Relaxed structures: Ba2CN2Br2

In Ba2CN2Br2, one Br atom in 8 was replaced by S, Se or Te. All runs used one cell of 28 atoms, in which the atoms and the lattice relaxed.

Ba2CN2Br2 (C2/m), relaxed in r2SCAN+D3(BJ)-ATM:
{"group": "C2/m", "cell": {"a": 10.366, "b": 4.66, "c": 7.722, "beta": 96.42}, "sites": [["Ba", "4i", 0.1763, 0.5, 0.7848], ["Br", "4i", 0.1334, 0.5, 0.3471], ["C", "2a", 0, 0, 0], ["N", "4i", 0.1103, 0, 0.9546]]}

Ba2CN2Br2 (C2/m), relaxed in HISS:
{"group": "C2/m", "cell": {"a": 10.294, "b": 4.655, "c": 7.824, "beta": 96.37}, "sites": [["Ba", "4i", 0.1775, 0.5, 0.7857], ["Br", "4i", 0.1341, 0.5, 0.3505], ["C", "2a", 0, 0, 0], ["N", "4i", 0.11, 0, 0.956]]}

S substituting for Br in Ba2CN2Br2 (C2/m), 1 in 8, spin-polarized, relaxed in HSE06:
28
Lattice="-0.8835 4.6491 7.8432 -0.8835 -4.6491 7.8432 10.3112 0 -0.0489" pbc="T T T"
N 9.142 0 0.303
Ba 3.143 0 1.687
Br 6.246 0 2.699
Br 8.356 -2.315 5.048
S 3.205 0 5.003
Br 8.356 2.315 5.048
Ba 6.249 0 6.102
Ba 1.134 -2.296 6.165
Ba 1.134 2.296 6.165
N 5.442 -2.324 7.455
N 0.284 0 7.514
N 5.442 2.324 7.455
C 4.267 -2.32 7.814
C 9.415 0 7.808
C 4.267 2.32 7.814
N 3.092 -2.315 8.171
N 8.236 0 8.152
N 3.092 2.315 8.171
Ba 7.414 -2.322 9.481
Ba 2.259 0 9.52
Ba 7.414 2.322 9.481
Br 0.204 -2.324 10.618
Br 5.349 0 10.576
Br 0.204 2.324 10.618
Br 2.318 0 12.928
Ba 5.417 0 13.972
N -0.585 0 15.324
C -1.761 0 15.68

S substituting for Br in Ba2CN2Br2 (C2/m), 1 in 8, spin-polarized, relaxed in PBEsol:
28
Lattice="-0.8563 4.6367 7.5248 -0.8563 -4.6367 7.5248 10.2482 0 -0.0178" pbc="T T T"
N 9.094 0 0.322
Ba 3.098 0 1.783
Br 6.199 0 2.597
Br 8.323 -2.268 4.921
Br 8.323 2.268 4.921
S 3.115 0 4.971
Ba 1.217 -2.296 5.862
Ba 6.099 0 5.87
Ba 1.217 2.296 5.862
N 5.454 -2.364 7.172
N 0.294 0 7.181
N 5.454 2.364 7.172
C 4.272 -2.37 7.54
C 9.347 0 7.479
C 4.272 2.37 7.54
N 8.156 0 7.815
N 3.091 -2.371 7.912
N 3.091 2.371 7.912
Ba 7.398 -2.327 9.131
Ba 2.306 0 9.092
Ba 7.398 2.327 9.131
Br 0.203 -2.253 10.103
Br 5.368 0 10.088
Br 0.203 2.253 10.103
Br 2.38 0 12.375
Ba 5.435 0 13.372
N -0.489 0 14.699
C -1.677 0 15.043

S substituting for Br in Ba2CN2Br2 (C2/m), 1 in 8, spin-polarized, relaxed in r2SCAN:
28
Lattice="-0.8829 4.6688 7.7192 -0.8829 -4.6688 7.7192 10.3699 0 -0.0406" pbc="T T T"
N 9.203 0 0.307
Ba 3.171 0 1.693
Br 6.287 0 2.632
Br 8.409 -2.325 5.008
S 3.2 0 4.998
Br 8.409 2.325 5.008
Ba 6.266 0 6.005
Ba 1.15 -2.302 6.059
Ba 1.15 2.302 6.059
N 5.475 -2.339 7.333
N 5.475 2.339 7.333
N 0.282 0 7.388
C 4.297 -2.341 7.699
C 9.467 0 7.689
C 4.297 2.341 7.699
N 8.284 0 8.032
N 3.12 -2.342 8.064
N 3.12 2.342 8.064
Ba 7.475 -2.328 9.338
Ba 7.475 2.328 9.338
Ba 2.295 0 9.358
Br 0.21 -2.325 10.41
Br 5.392 0 10.378
Br 0.21 2.325 10.41
Br 2.341 0 12.738
Ba 5.444 0 13.746
N -0.573 0 15.073
C -1.754 0 15.429

S substituting for Br in Ba2CN2Br2 (C2/m), 1 in 8, spin-polarized, relaxed in r2SCAN+D3(BJ)-ATM:
28
Lattice="-0.8863 4.6471 7.66 -0.8863 -4.6471 7.66 10.3636 0 -0.0455" pbc="T T T"
N 9.199 0 0.303
Ba 3.168 0 1.686
Br 6.276 0 2.605
Br 8.407 -2.312 4.971
S 3.196 0 4.97
Br 8.407 2.312 4.971
Ba 1.147 -2.291 6.005
Ba 6.256 0 5.951
Ba 1.147 2.291 6.005
N 5.467 -2.331 7.268
N 0.276 0 7.327
N 5.467 2.331 7.268
C 4.291 -2.332 7.637
C 9.457 0 7.626
C 4.291 2.332 7.637
N 3.116 -2.334 8.006
N 8.274 0 7.971
N 3.116 2.334 8.006
Ba 7.466 -2.318 9.268
Ba 2.289 0 9.289
Ba 7.466 2.318 9.268
Br 0.199 -2.314 10.323
Br 5.379 0 10.287
Br 0.199 2.314 10.323
Br 2.337 0 12.643
Ba 5.434 0 13.628
N -0.58 0 14.951
C -1.759 0 15.309

S substituting for Br in Ba2CN2Br2 (C2/m), 1 in 8, spin-polarized, relaxed in HISS:
28
Lattice="-0.8832 4.6389 7.7653 -0.8832 -4.6389 7.7653 10.3066 0 -0.0485" pbc="T T T"
N 9.145 0 0.298
Ba 3.144 0 1.669
Br 6.243 0 2.666
Br 8.349 -2.31 5.004
S 3.207 0 4.974
Br 8.349 2.31 5.004
Ba 6.25 0 6.043
Ba 1.127 -2.294 6.101
Ba 1.127 2.294 6.101
N 5.434 -2.321 7.384
N 0.275 0 7.439
N 5.434 2.321 7.384
C 4.266 -2.317 7.736
C 9.409 0 7.73
C 4.266 2.317 7.736
N 3.098 -2.313 8.087
N 8.239 0 8.07
N 3.098 2.313 8.087
Ba 7.414 -2.318 9.39
Ba 2.262 0 9.421
Ba 7.414 2.318 9.39
Br 0.204 -2.318 10.502
Br 5.347 0 10.462
Br 0.204 2.318 10.502
Br 2.314 0 12.804
Ba 5.41 0 13.832
N -0.592 0 15.173
C -1.76 0 15.525

Se substituting for Br in Ba2CN2Br2 (C2/m), 1 in 8, spin-polarized, relaxed in HSE06:
28
Lattice="-0.8826 4.654 7.8749 -0.8826 -4.654 7.8749 10.3395 0 -0.0453" pbc="T T T"
C 10.329 0 -0.047
N 9.153 0 0.308
Ba 3.163 0 1.648
Br 6.278 0 2.709
Se 3.24 0 5.02
Br 8.378 -2.342 5.066
Br 8.378 2.342 5.066
Ba 6.337 0 6.148
Ba 1.11 -2.316 6.202
Ba 1.11 2.316 6.202
N 5.466 -2.319 7.495
N 0.286 0 7.549
N 5.466 2.319 7.495
C 4.287 -2.318 7.841
C 4.287 2.318 7.841
C 9.449 0 7.857
N 3.108 -2.319 8.188
N 8.272 0 8.207
N 3.108 2.319 8.188
Ba 7.434 -2.325 9.532
Ba 2.275 0 9.542
Ba 7.434 2.325 9.532
Br 5.361 0 10.631
Br 0.211 -2.326 10.651
Br 0.211 2.326 10.651
Br 2.313 0 12.983
Ba 5.417 0 14.044
N -0.599 0 15.393

Se substituting for Br in Ba2CN2Br2 (C2/m), 1 in 8, spin-polarized, relaxed in PBEsol:
28
Lattice="-0.8362 4.6429 7.5532 -0.8362 -4.6429 7.5532 10.2808 0 0.0119" pbc="T T T"
C 0.004 0 -0.001
N 9.096 0 0.355
Ba 3.116 0 1.716
Br 6.215 0 2.65
Br 8.363 -2.307 4.956
Se 3.2 0 4.993
Br 8.363 2.307 4.956
Ba 1.192 -2.333 5.901
Ba 6.251 0 5.947
Ba 1.192 2.333 5.901
N 5.501 -2.354 7.232
N 0.34 0 7.211
N 5.501 2.354 7.232
C 9.428 0 7.549
C 4.31 -2.36 7.571
C 4.31 2.36 7.571
N 3.121 -2.364 7.915
N 8.238 0 7.895
N 3.121 2.364 7.915
Ba 2.34 0 9.125
Ba 7.444 -2.329 9.202
Ba 7.444 2.329 9.202
Br 0.235 -2.272 10.143
Br 0.235 2.272 10.143
Br 5.405 0 10.162
Br 2.404 0 12.435
Ba 5.463 0 13.464
N -0.479 0 14.761

Se substituting for Br in Ba2CN2Br2 (C2/m), 1 in 8, spin-polarized, relaxed in r2SCAN:
28
Lattice="-0.8815 4.6765 7.7371 -0.8815 -4.6765 7.7371 10.408 0 -0.0354" pbc="T T T"
N 9.221 0 0.316
Ba 3.194 0 1.648
Br 6.322 0 2.637
Br 8.438 -2.357 5.02
Se 3.248 0 5.015
Br 8.438 2.357 5.02
Ba 6.367 0 6.038
Ba 1.121 -2.329 6.087
Ba 1.121 2.329 6.087
N 5.505 -2.332 7.36
N 0.286 0 7.407
N 5.505 2.332 7.36
C 4.323 -2.339 7.712
C 9.514 0 7.725
C 4.323 2.339 7.712
N 3.141 -2.348 8.064
N 8.332 0 8.076
N 3.141 2.348 8.064
Ba 7.505 -2.333 9.374
Ba 2.317 0 9.362
Ba 7.505 2.333 9.374
Br 0.22 -2.33 10.426
Br 5.412 0 10.416
Br 0.22 2.33 10.426
Br 2.338 0 12.771
Ba 5.447 0 13.797
N -0.589 0 15.116
C 8.638 0 15.435

Se substituting for Br in Ba2CN2Br2 (C2/m), 1 in 8, spin-polarized, relaxed in r2SCAN+D3(BJ)-ATM:
28
Lattice="-0.8842 4.6559 7.6723 -0.8842 -4.6559 7.6723 10.4039 0 -0.039" pbc="T T T"
N 9.218 0 0.313
Ba 3.194 0 1.635
Br 6.312 0 2.607
Br 8.436 -2.345 4.979
Se 3.244 0 4.979
Br 8.436 2.345 4.979
Ba 1.121 -2.316 6.029
Ba 6.36 0 5.978
Ba 1.121 2.316 6.029
N 5.5 -2.324 7.291
N 0.283 0 7.341
N 5.5 2.324 7.291
C 4.319 -2.328 7.645
C 4.319 2.328 7.645
C 9.507 0 7.657
N 3.138 -2.335 7.999
N 8.326 0 8.009
N 3.138 2.335 7.999
Ba 7.5 -2.323 9.297
Ba 2.311 0 9.292
Ba 7.5 2.323 9.297
Br 0.211 -2.321 10.334
Br 5.401 0 10.317
Br 0.211 2.321 10.334
Br 2.337 0 12.672
Ba 5.44 0 13.671
N -0.595 0 14.986
C 8.628 0 15.302

Se substituting for Br in Ba2CN2Br2 (C2/m), 1 in 8, spin-polarized, relaxed in HISS:
28
Lattice="-0.8823 4.6461 7.7893 -0.8823 -4.6461 7.7893 10.3366 0 -0.0447" pbc="T T T"
C 10.326 0 -0.045
N 9.158 0 0.305
Ba 3.164 0 1.63
Br 6.275 0 2.673
Br 8.374 -2.34 5.019
Se 3.241 0 4.991
Br 8.374 2.34 5.019
Ba 1.105 -2.315 6.131
Ba 6.338 0 6.081
Ba 1.105 2.315 6.131
N 5.458 -2.316 7.415
N 5.458 2.316 7.415
N 0.278 0 7.466
C 4.287 -2.315 7.756
C 9.446 0 7.771
C 4.287 2.315 7.756
N 3.116 -2.318 8.097
N 8.277 0 8.118
N 3.116 2.318 8.097
Ba 7.435 -2.321 9.431
Ba 2.278 0 9.436
Ba 7.435 2.321 9.431
Br 0.212 -2.321 10.524
Br 5.362 0 10.507
Br 0.212 2.321 10.524
Br 2.309 0 12.847
Ba 5.411 0 13.889
N -0.607 0 15.227

Te substituting for Br in Ba2CN2Br2 (C2/m), 1 in 8, spin-polarized, relaxed in HSE06:
28
Lattice="-0.7283 4.6926 7.8982 -0.7283 -4.6926 7.8982 10.3296 0 0.1623" pbc="T T T"
N 9.097 0 0.511
Ba 3.084 0 1.622
Br 6.156 0 3.022
Te 3.524 0 5.099
Br 8.48 -2.375 5.264
Br 8.48 2.375 5.264
Ba 1.254 -2.389 6.196
Ba 1.254 2.389 6.196
Ba 6.596 0 6.483
N 0.499 0 7.521
N 5.646 -2.379 7.737
N 5.646 2.379 7.737
C -0.664 0 7.918
C 4.444 -2.366 7.99
C 4.444 2.366 7.99
N 3.243 -2.357 8.246
N 3.243 2.357 8.246
N 8.502 0 8.474
Ba 2.448 0 9.566
Ba 7.575 -2.363 9.771
Ba 7.575 2.363 9.771
Br 0.355 -2.313 10.634
Br 0.355 2.313 10.634
Br 5.544 0 10.777
Br 2.575 0 13.037
Ba 5.667 0 14.242
N -0.341 0 15.424
C 8.813 0 15.947

Te substituting for Br in Ba2CN2Br2 (C2/m), 1 in 8, spin-polarized, relaxed in PBEsol:
28
Lattice="-0.7221 4.636 7.6479 -0.7221 -4.636 7.6479 10.3033 0 0.1629" pbc="T T T"
N 9.053 0 0.501
Ba 3.08 0 1.575
Br 6.129 0 2.926
Te 3.526 0 4.971
Br 8.468 -2.35 5.132
Br 8.468 2.35 5.132
Ba 1.251 -2.347 5.973
Ba 1.251 2.347 5.973
Ba 6.576 0 6.281
N 0.514 0 7.284
N 5.651 -2.355 7.488
N 5.651 2.355 7.488
C 4.438 -2.336 7.737
C -0.658 0 7.682
C 4.438 2.336 7.737
N 3.226 -2.323 7.991
N 3.226 2.323 7.991
N 8.471 0 8.244
Ba 2.46 0 9.282
Ba 7.572 -2.336 9.483
Ba 7.572 2.336 9.483
Br 0.355 -2.287 10.272
Br 0.355 2.287 10.272
Br 5.533 0 10.414
Br 2.581 0 12.643
Ba 5.648 0 13.768
N -0.325 0 14.913
C 8.793 0 15.436

Te substituting for Br in Ba2CN2Br2 (C2/m), 1 in 8, spin-polarized, relaxed in r2SCAN:
28
Lattice="-0.7322 4.7097 7.772 -0.7322 -4.7097 7.772 10.4064 0 0.1617" pbc="T T T"
N 9.165 0 0.502
Ba 3.129 0 1.596
Br 6.226 0 2.932
Te 3.53 0 5.07
Br 8.541 -2.392 5.212
Br 8.541 2.392 5.212
Ba 1.243 -2.394 6.094
Ba 1.243 2.394 6.094
Ba 6.635 0 6.374
N 0.503 0 7.402
N 5.686 -2.388 7.606
N 5.686 2.388 7.606
C -0.667 0 7.792
C 4.48 -2.373 7.864
C 4.48 2.373 7.864
N 3.275 -2.361 8.126
N 3.275 2.361 8.126
N 8.57 0 8.345
Ba 2.486 0 9.43
Ba 7.65 -2.372 9.616
Ba 7.65 2.372 9.616
Br 0.362 -2.323 10.432
Br 0.362 2.323 10.432
Br 5.591 0 10.576
Br 2.589 0 12.863
Ba 5.69 0 14.005
N -0.345 0 15.174
C 8.88 0 15.692

Te substituting for Br in Ba2CN2Br2 (C2/m), 1 in 8, spin-polarized, relaxed in r2SCAN+D3(BJ)-ATM:
28
Lattice="-0.7361 4.6817 7.7215 -0.7361 -4.6817 7.7215 10.4007 0 0.1549" pbc="T T T"
N 9.157 0 0.494
Ba 3.125 0 1.582
Br 6.215 0 2.902
Te 3.537 0 5.031
Br 8.54 -2.38 5.178
Br 8.54 2.38 5.178
Ba 1.241 -2.374 6.042
Ba 1.241 2.374 6.042
Ba 6.631 0 6.321
N 0.498 0 7.351
N 5.679 -2.368 7.55
N 5.679 2.368 7.55
C -0.67 0 7.746
C 4.474 -2.352 7.81
C 4.474 2.352 7.81
N 3.269 -2.34 8.072
N 3.269 2.34 8.072
N 8.563 0 8.298
Ba 2.476 0 9.384
Ba 7.64 -2.357 9.556
Ba 7.64 2.357 9.556
Br 0.35 -2.313 10.36
Br 0.35 2.313 10.36
Br 5.574 0 10.506
Br 2.586 0 12.789
Ba 5.679 0 13.904
N -0.357 0 15.066
C 8.864 0 15.58

Te substituting for Br in Ba2CN2Br2 (C2/m), 1 in 8, spin-polarized, relaxed in HISS:
28
Lattice="-0.7383 4.6748 7.8429 -0.7383 -4.6748 7.8429 10.3194 0 0.1471" pbc="T T T"
N 9.093 0 0.486
Ba 3.087 0 1.598
Br 6.165 0 2.965
Te 3.508 0 5.066
Br 8.465 -2.376 5.219
Br 8.465 2.376 5.219
Ba 1.236 -2.377 6.15
Ba 1.236 2.377 6.15
Ba 6.587 0 6.416
N 0.482 0 7.475
N 5.621 -2.359 7.669
N 5.621 2.359 7.669
C 4.428 -2.347 7.925
C -0.673 0 7.868
C 4.428 2.347 7.925
N 3.236 -2.34 8.185
N 3.236 2.34 8.185
N 8.489 0 8.402
Ba 2.433 0 9.521
Ba 7.557 -2.352 9.691
Ba 7.557 2.352 9.691
Br 0.34 -2.31 10.555
Br 0.34 2.31 10.555
Br 5.522 0 10.697
Br 2.552 0 12.957
Ba 5.636 0 14.13
N -0.369 0 15.316
C 8.782 0 15.818
